Relaxed structures from a DFT study of interstitial H in amorphous In-Ga-Zn oxide (In:Ga:Zn = 1:4:1)

They can include metastable forms and reference structures, such as a clean host or a free molecule. Learned potentials proposed many of the starting structures, and made any amorphous part.

A periodic cell (Ga48HIn12O102Zn12, charge +1), relaxed in HSE06:
175
Lattice="12.8 0 0 0 12.8 0 0 0 12.8" pbc="T T T"
O 7.452 4.583 0.181
O 5.43 0.108 0.292
O 0.032 3.966 0.293
Zn 11.95 5.731 0.27
O 2.712 5.982 0.335
O 4.885 3.929 0.388
O 8.459 9.937 0.374
O 11.094 10.773 0.351
O 11.796 1.282 0.639
Ga 5.316 2.009 0.557
O 9.587 2.996 0.573
Ga 1.701 10.715 0.574
In 6.961 11.425 0.644
Zn 1.708 7.646 0.85
Ga 2.657 0.844 1.183
Zn 8.577 1.452 1.152
O 10.298 5.611 1.186
Zn 1.452 4.695 1.328
O 10.785 8.387 1.319
Ga 4.32 8.85 1.334
O 7.887 6.876 1.481
O 2.556 9.239 1.643
Ga 9.816 10.007 1.644
O 2.884 11.889 1.595
O 6.787 2.209 1.711
In 4.243 5.397 1.739
O 0.375 6.506 1.779
O 5.728 9.991 1.785
O 4.09 1.687 2.03
Ga 10.108 4.014 2.024
Ga 7.093 4.102 1.963
O 4.958 7.284 2.019
Ga 9.597 7.158 2.077
O 1.462 1.852 2.165
Ga 12.451 1.834 2.279
O 0.535 11.153 2.38
Zn 6.762 8.016 2.499
O 7.159 12.073 2.654
H 10.232 0.819 2.854
O 11.618 3.375 2.887
O 2.647 4.446 2.873
O 9.318 1.114 2.963
O 8.803 8.857 2.952
O 10.109 11.29 2.979
O 8.582 4.06 3.058
O 5.708 4.625 3.062
In 5.704 0.918 3.224
Ga 2.149 11.505 3.233
Ga 12.401 7.003 3.367
Ga 11.875 11.451 3.429
O 11.88 0.617 3.584
Ga 6.097 10.644 3.598
O 10.566 6.651 3.677
In 2.698 2.443 3.887
O 0.117 8.659 3.957
Ga 8.514 12.47 3.998
O 6.151 8.852 4.165
O 4.956 11.991 4.151
O 3.094 7.369 4.421
O 2.796 10.288 4.422
O 2.209 0.168 4.467
Zn 8.447 2.78 4.505
Zn 12.384 4.137 4.474
Zn 2.32 5.586 4.494
O 7.315 1.153 4.607
O 4.694 2.353 4.621
Ga 1.894 8.718 4.582
O 0.374 5.903 4.684
Ga 8.805 9.395 4.696
Ga 5.266 4.257 4.847
O 7.703 10.917 4.877
O 1.057 2.999 5.071
O 12.575 11.196 5.13
Ga 11.132 1.11 5.213
Ga 9.936 6.706 5.42
In 4.934 7.775 5.397
O 10.457 9.806 5.357
O 10.233 2.687 5.46
O 5.936 5.952 5.595
O 9.717 12.777 5.582
O 3.562 4.577 5.681
O 8.476 7.795 5.685
Ga 12.161 9.225 5.721
Ga 0.921 12.509 5.726
O 6.834 3.547 5.751
In 3.774 11.59 5.853
O 9.165 5.151 6.071
In 6.042 1.601 6.297
O 11.406 7.4 6.297
O 1.113 8.778 6.301
O 12.597 1.021 6.385
O 5.311 10.261 6.408
Ga 7.341 5.187 6.497
O 11.992 4.412 6.563
Ga 0.364 2.841 6.83
Ga 12.686 6.165 6.822
Ga 6.989 11.036 6.855
Zn 10.284 11.005 6.925
O 4.386 0.452 6.956
Ga 10.105 3.747 7.006
O 1.903 11.619 6.991
O 7.295 0.028 7.128
O 3.827 8.245 7.134
O 1.702 6.223 7.227
Ga 9 0.652 7.285
O 8.532 10.051 7.283
Ga 2.967 4.821 7.418
Ga 8.064 8.302 7.472
Ga 2.112 8.004 7.669
O 11.923 9.986 7.718
O 8.781 2.419 7.819
O 6.353 7.829 7.83
O 1.784 3.392 7.897
Ga 5.133 9.248 8.096
Ga 0.839 10.719 8.221
O 10.303 12.544 8.165
O 11.832 2.509 8.323
O 7.358 5.306 8.333
O 5.833 2.223 8.373
O 10.185 4.743 8.61
O 9.245 7.476 8.596
O 6.322 10.619 8.623
Ga 4.453 0.966 8.698
O 12.451 6.998 8.66
O 3.98 5.315 8.807
Zn 5.68 6.171 8.9
In 11.04 8.456 8.872
O 1.722 9.295 8.963
In 11.834 0.615 9.256
Ga 7.457 2.3 9.253
Ga 8.841 5.796 9.327
O 0.553 12.058 9.435
Ga 11.462 3.87 9.54
O 2.948 1.589 9.575
Ga 1.515 3.105 9.741
O 4.541 8.822 9.79
O 7.821 0.595 9.905
O 0.288 4.592 9.932
Ga 6.718 11.765 9.95
O 5.01 12.643 10.043
Ga 0.442 6.414 10.217
O 2.146 7.041 10.399
O 8.431 11.042 10.473
O 7.734 3.468 10.631
O 0.381 1.885 10.692
O 10.433 9.055 10.774
In 2.685 9.074 10.853
Zn 1.647 12.719 10.925
O 2.674 3.8 11.031
O 5.592 5.718 10.954
O 10.874 0.167 11.087
Ga 3.685 2.308 11.123
O 10.733 3.294 11.101
In 3.519 5.701 11.11
O 9.058 5.753 11.138
Ga 9.075 12.666 11.083
O 7.359 8.227 11.245
Ga 5.682 8.971 11.225
O 5.469 2.347 11.422
Ga 8.73 9.5 11.389
O 12.233 6.933 11.635
O 5.961 10.806 11.571
O 2.936 11.058 11.627
Ga 6.169 4.111 11.673
Ga 4.459 12.085 11.754
Ga 9.088 3.997 11.872
Ga 12.137 2.595 12.123
O 3.012 0.956 12.185
O 4.279 8.489 12.307
Zn 7.758 6.623 12.384
In 11.783 8.886 12.358
O 1.048 9.179 12.365
O 0.742 12.125 12.548
Ga 11.757 12.363 12.644
O 8.444 0.006 12.776

A periodic cell (Ga48HIn12O102Zn12, charge +1), relaxed in r2SCAN:
175
Lattice="12.8 0 0 0 12.8 0 0 0 12.8" pbc="T T T"
O 8.57 0.016 0.013
O 7.45 4.602 0.172
O 5.483 0.086 0.275
O 4.892 3.902 0.315
O 12.782 3.93 0.327
Zn 11.914 5.7 0.26
O 11.108 10.761 0.284
O 2.69 5.944 0.356
O 8.486 9.895 0.367
Ga 5.4 1.976 0.518
O 11.786 1.249 0.604
O 9.588 2.999 0.615
Ga 1.716 10.725 0.567
In 7.044 11.441 0.605
Zn 1.691 7.626 0.86
Ga 2.687 0.841 1.177
O 10.265 5.608 1.197
Zn 8.761 1.383 1.293
O 10.791 8.374 1.317
Ga 4.313 8.927 1.293
Zn 1.383 4.66 1.375
O 7.821 6.91 1.487
O 2.558 9.225 1.646
Ga 9.868 10.025 1.618
O 2.898 11.893 1.635
O 6.845 2.2 1.698
In 4.177 5.241 1.718
O 0.358 6.475 1.773
O 5.793 9.929 1.763
Ga 7.107 4.092 1.949
O 4.127 1.718 1.969
O 1.481 1.87 2.126
Ga 10.103 4.01 2.067
Ga 9.576 7.161 2.08
Ga 12.461 1.78 2.236
O 4.671 7.285 2.22
O 0.528 11.145 2.349
Zn 6.86 8.176 2.495
O 7.158 12.077 2.623
O 11.578 3.287 2.948
O 2.592 4.422 2.911
O 10.132 11.309 2.947
O 5.687 4.616 3.038
O 8.808 8.875 2.95
O 9.365 1.212 3.138
O 8.56 4.141 3.085
H 4.158 7.387 3.08
In 5.685 0.938 3.206
Ga 2.106 11.51 3.261
Ga 12.397 7.002 3.365
Ga 11.892 11.477 3.444
Ga 6.095 10.66 3.615
O 12.113 0.61 3.657
O 10.562 6.649 3.679
In 2.644 2.387 3.938
O 0.166 8.647 3.932
Ga 8.487 12.487 3.957
O 6.081 8.848 4.13
O 4.945 11.998 4.138
O 3.217 7.364 4.406
O 2.836 10.258 4.377
O 2.204 0.159 4.515
Ga 10.647 1.282 4.506
Zn 8.311 2.835 4.5
Zn 12.38 4.119 4.5
Zn 2.329 5.598 4.53
O 7.244 1.142 4.629
O 4.661 2.357 4.615
Ga 1.943 8.691 4.58
O 0.391 5.898 4.678
Ga 8.843 9.42 4.705
Ga 5.24 4.254 4.848
O 7.688 10.913 4.85
O 0.996 2.926 5.097
O 12.66 11.166 5.113
O 10.503 9.837 5.317
Ga 9.932 6.691 5.432
O 10.123 2.73 5.457
O 9.718 12.779 5.508
O 5.944 5.934 5.593
In 5.058 7.824 5.589
O 3.543 4.562 5.691
O 8.471 7.804 5.652
Ga 12.214 9.264 5.705
O 6.8 3.542 5.763
In 3.754 11.568 5.844
Ga 0.885 12.553 5.808
O 9.164 5.154 6.112
In 6.014 1.581 6.319
O 11.394 7.418 6.312
O 1.134 8.706 6.28
O 5.335 10.257 6.415
O 11.987 4.418 6.532
Ga 7.348 5.171 6.515
Ga 12.689 6.163 6.798
O 0.016 0.935 6.862
Ga 0.336 2.774 6.863
Ga 7.016 11.053 6.863
Zn 10.324 11.062 6.857
O 4.368 0.425 6.973
O 1.933 11.523 6.975
Ga 10.144 3.72 7.06
O 7.318 0.039 7.152
Ga 9.042 0.704 7.171
O 1.714 6.21 7.206
O 3.786 8.304 7.197
O 8.564 10.053 7.224
Ga 2.953 4.802 7.434
Ga 8.054 8.316 7.439
O 6.303 7.855 7.707
Ga 2.075 7.985 7.715
O 11.957 10.011 7.675
O 8.749 2.434 7.813
O 1.755 3.409 7.918
Ga 5.116 9.299 8.14
O 10.234 12.526 8.142
Ga 0.869 10.726 8.25
O 11.645 2.613 8.3
O 5.809 2.213 8.399
O 7.328 5.341 8.351
O 10.179 4.831 8.622
O 12.496 7.02 8.643
O 9.201 7.511 8.604
O 6.376 10.596 8.646
Ga 4.439 0.936 8.715
O 3.973 5.305 8.822
In 11.038 8.463 8.787
Zn 5.656 6.181 8.895
In 11.887 0.615 9.02
O 1.698 9.275 9.011
Ga 7.459 2.284 9.254
Ga 8.815 5.828 9.355
O 0.559 12.032 9.482
O 2.937 1.578 9.592
Ga 11.422 3.933 9.576
Ga 1.523 3.134 9.754
O 4.567 8.787 9.826
O 7.788 0.611 9.986
O 0.279 4.598 9.967
Ga 6.74 11.769 9.973
O 4.985 12.581 10.042
Ga 0.444 6.42 10.218
O 2.161 7.023 10.404
O 8.46 11.065 10.498
O 7.762 3.495 10.607
O 0.386 1.897 10.655
O 10.461 9.038 10.725
Zn 1.582 0.09 10.897
O 5.623 5.736 10.942
In 2.696 9.041 10.88
O 10.936 0.202 10.991
Ga 3.716 2.302 11.128
O 10.717 3.324 11.131
O 2.683 3.787 11.062
In 3.542 5.691 11.135
Ga 9.137 12.702 11.071
O 9.073 5.776 11.166
O 7.407 8.212 11.203
Ga 5.729 8.945 11.247
O 5.514 2.32 11.379
Ga 8.775 9.495 11.361
Ga 6.202 4.108 11.622
O 12.229 6.901 11.643
O 5.986 10.778 11.585
O 3.015 10.928 11.78
Ga 4.456 12.06 11.773
Ga 9.089 4.006 11.908
Ga 12.116 2.567 12.1
O 3.05 0.907 12.163
In 11.792 8.864 12.329
Zn 7.764 6.635 12.382
O 4.383 8.333 12.354
O 1.058 9.146 12.383
O 0.779 12.137 12.512
Ga 11.777 12.348 12.553

A periodic cell (Ga48HIn12O102Zn12, charge +1), relaxed in HSE06:
175
Lattice="12.8 0 0 0 12.8 0 0 0 12.8" pbc="T T T"
O 8.548 0.026 0.005
O 7.453 4.603 0.172
O 5.472 0.077 0.27
O 4.916 3.899 0.347
O 12.787 3.938 0.329
Zn 11.914 5.71 0.271
O 11.11 10.767 0.276
O 2.71 5.939 0.356
O 8.486 9.924 0.377
Ga 5.393 1.964 0.523
O 11.806 1.252 0.592
O 9.582 3.001 0.605
Ga 1.73 10.724 0.556
In 7.037 11.451 0.613
Zn 1.7 7.63 0.85
Ga 2.686 0.839 1.175
O 10.272 5.611 1.214
Zn 8.742 1.392 1.289
O 10.781 8.384 1.304
Ga 4.324 8.921 1.286
Zn 1.389 4.682 1.368
O 7.837 6.927 1.487
O 2.572 9.23 1.625
Ga 9.874 10.033 1.618
O 2.884 11.896 1.633
O 6.83 2.193 1.702
In 4.18 5.235 1.724
O 0.367 6.49 1.776
O 5.796 9.924 1.77
Ga 7.089 4.081 1.941
O 4.127 1.702 1.968
O 1.48 1.856 2.136
Ga 10.094 4.008 2.058
Ga 9.585 7.169 2.084
Ga 12.459 1.779 2.232
O 4.657 7.279 2.216
O 0.528 11.139 2.361
Zn 6.88 8.195 2.501
O 7.135 12.084 2.626
O 11.567 3.278 2.941
O 2.599 4.415 2.906
O 5.686 4.621 3.044
O 8.815 8.876 2.959
O 10.145 11.293 2.954
O 9.341 1.199 3.137
O 8.549 4.123 3.066
H 4.151 7.386 3.071
In 5.667 0.937 3.215
Ga 2.102 11.514 3.26
Ga 12.409 6.992 3.376
Ga 11.896 11.479 3.45
O 12.092 0.613 3.646
Ga 6.084 10.66 3.62
O 10.571 6.662 3.679
In 2.633 2.382 3.937
O 0.177 8.633 3.947
Ga 8.454 12.497 3.967
O 6.064 8.85 4.138
O 4.938 11.998 4.141
O 3.215 7.371 4.407
O 2.829 10.27 4.38
O 2.193 0.157 4.516
Ga 10.625 1.276 4.49
Zn 8.303 2.838 4.497
Zn 12.383 4.102 4.502
Zn 2.33 5.597 4.522
O 7.219 1.15 4.627
O 4.641 2.365 4.612
Ga 1.951 8.701 4.585
O 0.392 5.875 4.666
Ga 8.853 9.431 4.707
Ga 5.234 4.255 4.849
O 7.682 10.911 4.838
O 1.004 2.921 5.104
O 12.646 11.171 5.126
O 10.51 9.821 5.332
Ga 9.94 6.697 5.427
O 10.12 2.725 5.451
O 9.698 12.786 5.499
O 5.948 5.932 5.593
In 5.058 7.808 5.581
O 3.547 4.585 5.7
O 8.486 7.81 5.651
Ga 12.219 9.252 5.707
O 6.789 3.542 5.767
In 3.752 11.576 5.845
Ga 0.888 12.545 5.815
O 9.167 5.159 6.105
In 6.007 1.584 6.319
O 11.414 7.402 6.297
O 1.145 8.731 6.283
O 5.327 10.285 6.432
O 11.992 4.405 6.544
Ga 7.352 5.17 6.506
Ga 12.675 6.15 6.832
O 0.037 0.933 6.87
Ga 0.346 2.766 6.869
Ga 7.01 11.059 6.867
Zn 10.33 11.05 6.861
O 4.369 0.433 6.969
Ga 10.143 3.717 7.05
O 1.937 11.518 6.977
O 7.317 0.044 7.134
Ga 9.04 0.699 7.164
O 1.697 6.225 7.219
O 3.806 8.297 7.186
O 8.554 10.057 7.202
Ga 2.939 4.815 7.432
Ga 8.063 8.319 7.431
O 6.316 7.862 7.697
Ga 2.094 7.999 7.693
O 11.959 9.993 7.696
O 8.757 2.425 7.811
O 1.751 3.422 7.925
Ga 5.133 9.296 8.133
O 10.245 12.53 8.121
Ga 0.873 10.717 8.25
O 11.661 2.598 8.31
O 7.341 5.355 8.339
O 5.82 2.201 8.396
O 10.179 4.811 8.616
O 9.216 7.52 8.595
O 6.391 10.594 8.649
Ga 4.445 0.934 8.712
O 12.461 7.003 8.665
O 3.954 5.328 8.814
In 11.042 8.469 8.822
Zn 5.659 6.148 8.895
In 11.883 0.606 9.012
O 1.71 9.266 9.005
Ga 7.466 2.271 9.25
Ga 8.832 5.835 9.336
O 0.555 12.035 9.467
O 2.949 1.583 9.584
Ga 11.425 3.921 9.572
Ga 1.519 3.143 9.757
O 4.571 8.813 9.822
O 7.797 0.6 9.976
O 0.273 4.602 9.971
Ga 6.748 11.765 9.975
O 4.993 12.58 10.037
Ga 0.437 6.423 10.23
O 2.151 7.025 10.438
O 8.466 11.064 10.505
O 7.747 3.468 10.617
O 0.395 1.906 10.662
O 10.459 9.036 10.745
Zn 1.567 0.098 10.895
O 5.596 5.705 10.937
In 2.703 9.041 10.874
O 10.933 0.194 10.985
Ga 3.707 2.293 11.125
O 10.724 3.327 11.132
O 2.692 3.787 11.053
In 3.53 5.687 11.13
O 9.062 5.757 11.147
Ga 9.136 12.698 11.077
O 7.41 8.223 11.226
Ga 5.734 8.956 11.241
O 5.495 2.324 11.4
Ga 8.776 9.505 11.38
Ga 6.198 4.1 11.638
O 5.995 10.784 11.585
O 12.231 6.915 11.654
O 3.024 10.923 11.771
Ga 4.461 12.054 11.761
Ga 9.081 3.992 11.892
Ga 12.125 2.581 12.101
O 3.041 0.911 12.164
O 4.393 8.347 12.344
In 11.798 8.874 12.338
Zn 7.789 6.632 12.387
O 1.06 9.152 12.375
O 0.779 12.124 12.504
Ga 11.783 12.35 12.544

A periodic cell (Ga48HIn12O102Zn12, charge -1), relaxed in r2SCAN:
175
Lattice="12.8 0 0 0 12.8 0 0 0 12.8" pbc="T T T"
O 8.578 0.025 0.014
O 7.59 4.637 0.188
O 5.491 0.119 0.345
Zn 11.956 5.674 0.297
O 2.721 5.86 0.299
O 8.492 9.936 0.342
O 11.107 10.758 0.257
O 0.04 3.908 0.373
Ga 5.275 2.022 0.482
O 5.142 4.013 0.532
Ga 1.8 10.701 0.477
O 11.818 1.234 0.595
O 9.644 2.973 0.61
In 7.024 11.466 0.606
Zn 1.734 7.589 0.781
Ga 2.664 0.853 1.101
Zn 8.679 1.417 1.288
O 10.325 5.587 1.261
O 10.817 8.384 1.319
Ga 4.347 8.851 1.308
Zn 1.457 4.643 1.381
O 7.902 6.961 1.426
O 2.568 9.194 1.591
Ga 9.863 10.034 1.611
O 2.878 11.898 1.599
O 6.789 2.166 1.697
O 5.772 9.99 1.735
In 4.227 5.417 1.796
O 0.402 6.481 1.778
Ga 6.963 4.059 1.899
O 4.063 1.742 2.006
O 1.458 1.86 2.11
Ga 10.028 3.99 2.097
Ga 9.601 7.176 2.08
O 4.962 7.3 2.064
Ga 12.443 1.786 2.236
O 0.484 11.164 2.342
Zn 6.782 8.068 2.463
O 7.179 12.095 2.639
O 2.627 4.437 2.92
O 8.818 8.893 2.937
O 10.128 11.305 2.946
O 11.516 3.253 2.989
O 9.302 1.239 3.147
O 8.459 4.109 3.062
O 5.665 4.602 3.143
In 5.665 0.976 3.223
Ga 2.072 11.52 3.203
Ga 12.387 6.995 3.351
Ga 11.867 11.5 3.44
Ga 6.11 10.669 3.55
O 12.079 0.633 3.672
O 10.548 6.675 3.705
In 2.66 2.389 3.883
O 0.096 8.655 3.934
Ga 8.418 12.557 4.019
O 6.176 8.88 4.132
O 4.922 11.987 4.051
O 2.79 10.247 4.313
O 3.108 7.352 4.43
O 2.184 0.147 4.483
Ga 10.603 1.344 4.479
Zn 8.209 2.864 4.535
Zn 12.381 4.105 4.501
Zn 2.305 5.585 4.534
Ga 1.882 8.691 4.539
O 7.165 1.171 4.711
O 4.624 2.334 4.713
O 0.356 5.89 4.674
Ga 8.802 9.453 4.673
Ga 5.22 4.261 4.916
O 7.683 10.964 4.892
O 1.023 2.939 5.09
O 12.604 11.175 5.121
In 4.967 7.824 5.408
O 10.438 9.836 5.395
O 9.699 0.032 5.513
O 10.061 2.761 5.477
Ga 9.918 6.738 5.458
O 5.934 5.98 5.636
O 3.537 4.597 5.722
O 8.47 7.859 5.683
Ga 12.173 9.289 5.715
In 3.745 11.534 5.727
Ga 0.858 12.558 5.771
O 6.744 3.556 5.895
O 9.151 5.197 6.145
O 11.398 7.425 6.346
O 1.11 8.752 6.265
O 5.351 10.276 6.363
In 5.885 1.622 6.524
O 11.999 4.402 6.542
Ga 7.326 5.219 6.568
Ga 12.675 6.153 6.821
O 0.04 0.948 6.852
Ga 0.395 2.777 6.876
Ga 6.978 11.14 6.87
Zn 10.268 11.065 6.92
O 1.909 11.534 6.938
O 4.356 0.278 7.014
Ga 10.149 3.761 7.075
O 3.809 8.349 7.111
O 7.311 0.133 7.198
Ga 9.047 0.77 7.165
O 1.7 6.227 7.199
O 8.496 10.138 7.347
Ga 2.971 4.844 7.463
Ga 8.075 8.37 7.472
Ga 2.113 8.002 7.636
O 11.943 10.01 7.698
O 8.774 2.491 7.842
O 6.348 7.939 7.807
O 1.817 3.41 7.928
Ga 5.111 9.356 8.086
O 10.239 12.58 8.136
Ga 0.877 10.705 8.248
O 11.734 2.611 8.337
O 7.362 5.396 8.394
O 5.765 2.41 8.628
O 9.243 7.512 8.587
O 6.192 10.831 8.625
O 10.26 4.826 8.659
O 12.456 6.901 8.696
Ga 3.733 12.585 8.667
O 4.019 5.505 8.756
In 11.084 8.429 8.809
Zn 5.718 6.344 8.943
H 3.365 11.109 8.925
In 11.927 0.606 9.021
O 1.644 9.194 8.991
Ga 7.514 2.389 9.297
O 2.85 1.267 9.413
Ga 8.876 5.825 9.378
O 0.58 12.013 9.485
Ga 11.569 3.954 9.588
Ga 1.714 2.974 9.777
O 4.599 8.783 9.771
O 7.825 0.696 10.006
Ga 6.725 11.901 9.988
O 5.007 0.092 10.131
Ga 4.492 2.091 10.078
O 0.461 4.533 10.053
Ga 0.504 6.378 10.254
O 2.208 6.977 10.468
O 8.456 11.117 10.458
O 3.251 3.523 10.613
O 7.891 3.622 10.592
O 0.453 1.889 10.7
O 10.474 9.056 10.724
In 2.741 9.019 10.838
Zn 1.659 0.157 10.923
O 10.958 0.217 10.987
In 3.582 5.545 11.04
O 5.672 5.759 10.967
Ga 9.155 12.733 11.079
O 10.82 3.408 11.157
O 9.165 5.863 11.186
O 7.402 8.286 11.168
Ga 5.723 9.038 11.219
Ga 8.784 9.553 11.337
O 5.678 2.416 11.471
O 5.971 10.883 11.532
Ga 6.3 4.171 11.689
O 12.259 6.872 11.664
O 3.05 10.926 11.736
Ga 4.399 12.194 11.84
Ga 9.182 4.074 11.939
O 3.142 0.908 12.142
Ga 12.171 2.569 12.118
Zn 7.788 6.699 12.342
O 4.371 8.429 12.3
In 11.809 8.855 12.328
O 1.076 9.13 12.323
O 0.802 12.11 12.479
Ga 11.809 12.335 12.541

A periodic cell (Ga48HIn12O102Zn12, charge -1), relaxed in HSE06:
175
Lattice="12.8 0 0 0 12.8 0 0 0 12.8" pbc="T T T"
O 8.555 0.034 0.007
O 7.6 4.634 0.182
O 5.483 0.111 0.341
Zn 11.957 5.685 0.309
O 2.748 5.857 0.302
O 8.495 9.965 0.349
O 11.109 10.764 0.251
O 0.05 3.919 0.369
Ga 5.282 2.008 0.492
Ga 1.818 10.697 0.461
O 11.84 1.236 0.584
O 9.642 2.972 0.602
O 5.185 4.012 0.574
In 7.017 11.473 0.615
Zn 1.74 7.592 0.773
Ga 2.665 0.849 1.101
Zn 8.669 1.421 1.286
O 10.333 5.593 1.28
O 10.808 8.392 1.307
Ga 4.357 8.848 1.296
Zn 1.469 4.663 1.372
O 7.916 6.976 1.42
O 2.583 9.198 1.568
Ga 9.868 10.037 1.61
O 2.866 11.898 1.598
O 6.779 2.152 1.709
O 5.776 9.986 1.738
In 4.236 5.416 1.801
O 0.409 6.495 1.782
Ga 6.941 4.049 1.887
O 4.065 1.732 1.999
O 1.459 1.847 2.119
Ga 10.019 3.989 2.086
Ga 9.606 7.185 2.084
O 4.961 7.296 2.052
Ga 12.442 1.783 2.234
O 0.484 11.162 2.359
Zn 6.783 8.07 2.462
O 7.158 12.096 2.646
O 2.638 4.434 2.914
O 8.819 8.89 2.944
O 11.509 3.247 2.977
O 8.446 4.091 3.04
O 10.142 11.28 2.955
O 9.278 1.224 3.149
In 5.644 0.971 3.23
O 5.666 4.612 3.155
Ga 2.07 11.522 3.202
Ga 12.393 6.987 3.361
Ga 11.871 11.5 3.448
Ga 6.1 10.665 3.552
O 12.057 0.635 3.662
O 10.552 6.691 3.708
In 2.649 2.389 3.881
O 0.101 8.643 3.949
Ga 8.379 12.569 4.035
O 6.145 8.879 4.134
O 4.916 11.984 4.056
O 2.786 10.255 4.316
O 3.094 7.355 4.429
O 2.175 0.143 4.482
Ga 10.581 1.336 4.468
Zn 8.199 2.865 4.525
Zn 12.377 4.087 4.504
Zn 2.299 5.58 4.525
Ga 1.882 8.703 4.543
O 7.136 1.18 4.709
O 4.603 2.341 4.707
O 0.352 5.866 4.66
Ga 8.817 9.466 4.669
Ga 5.211 4.262 4.917
O 7.677 10.958 4.887
O 1.028 2.935 5.094
O 12.592 11.178 5.133
In 4.95 7.801 5.383
O 10.443 9.823 5.416
O 9.674 0.044 5.508
O 10.061 2.764 5.464
Ga 9.923 6.749 5.456
O 5.934 5.982 5.642
O 3.538 4.615 5.729
O 8.481 7.872 5.686
Ga 12.178 9.281 5.721
In 3.745 11.536 5.729
Ga 0.863 12.548 5.775
O 6.729 3.556 5.897
O 9.149 5.206 6.137
O 11.414 7.411 6.336
O 1.12 8.768 6.267
O 5.345 10.294 6.377
In 5.877 1.625 6.523
O 12.002 4.391 6.555
Ga 7.326 5.216 6.561
O 0.057 0.944 6.851
Ga 0.404 2.767 6.88
Ga 12.664 6.142 6.852
Zn 10.27 11.05 6.936
Ga 6.971 11.146 6.877
O 1.914 11.523 6.931
O 4.354 0.286 7.006
Ga 10.141 3.764 7.058
O 3.834 8.329 7.099
O 7.304 0.14 7.182
Ga 9.041 0.764 7.164
O 1.687 6.24 7.211
O 8.487 10.145 7.342
Ga 2.961 4.856 7.463
Ga 8.085 8.376 7.47
Ga 2.132 8.011 7.618
O 11.95 9.994 7.72
O 8.779 2.483 7.836
O 6.371 7.943 7.843
O 1.814 3.421 7.931
Ga 5.126 9.35 8.081
O 10.247 12.584 8.12
Ga 0.89 10.701 8.249
O 11.755 2.591 8.348
O 7.379 5.4 8.384
O 5.768 2.403 8.63
O 10.262 4.805 8.65
O 9.268 7.52 8.574
O 6.194 10.838 8.628
O 12.437 6.901 8.715
Ga 3.747 12.604 8.665
O 4.009 5.517 8.75
In 11.093 8.438 8.842
Zn 5.724 6.322 8.939
H 3.349 11.132 8.923
In 11.921 0.595 9.014
O 1.668 9.192 8.982
Ga 7.517 2.375 9.29
O 2.863 1.283 9.411
Ga 8.896 5.834 9.353
O 0.579 12.021 9.468
Ga 11.569 3.936 9.583
Ga 1.713 2.983 9.777
O 4.597 8.812 9.769
O 7.83 0.684 9.996
O 0.451 4.538 10.046
Ga 6.727 11.896 9.993
O 5.01 0.095 10.132
Ga 4.49 2.101 10.078
Ga 0.497 6.379 10.265
O 2.2 6.975 10.493
O 8.46 11.116 10.464
O 3.248 3.537 10.607
O 7.877 3.585 10.605
O 0.465 1.902 10.709
O 10.474 9.054 10.742
In 2.749 9.017 10.835
Zn 1.649 0.166 10.922
O 10.954 0.207 10.982
In 3.578 5.548 11.029
O 5.654 5.731 10.964
Ga 9.151 12.729 11.085
O 10.826 3.406 11.157
O 9.155 5.84 11.161
O 7.405 8.298 11.188
Ga 5.728 9.051 11.211
Ga 8.784 9.562 11.353
O 5.645 2.427 11.488
O 5.98 10.889 11.534
Ga 6.304 4.165 11.698
O 12.261 6.885 11.674
O 3.062 10.917 11.731
Ga 4.397 12.197 11.831
Ga 9.175 4.056 11.922
O 3.132 0.896 12.144
Ga 12.183 2.582 12.119
Zn 7.81 6.695 12.34
O 4.382 8.437 12.289
In 11.816 8.866 12.336
O 1.077 9.132 12.314
O 0.801 12.091 12.469
Ga 11.816 12.335 12.531
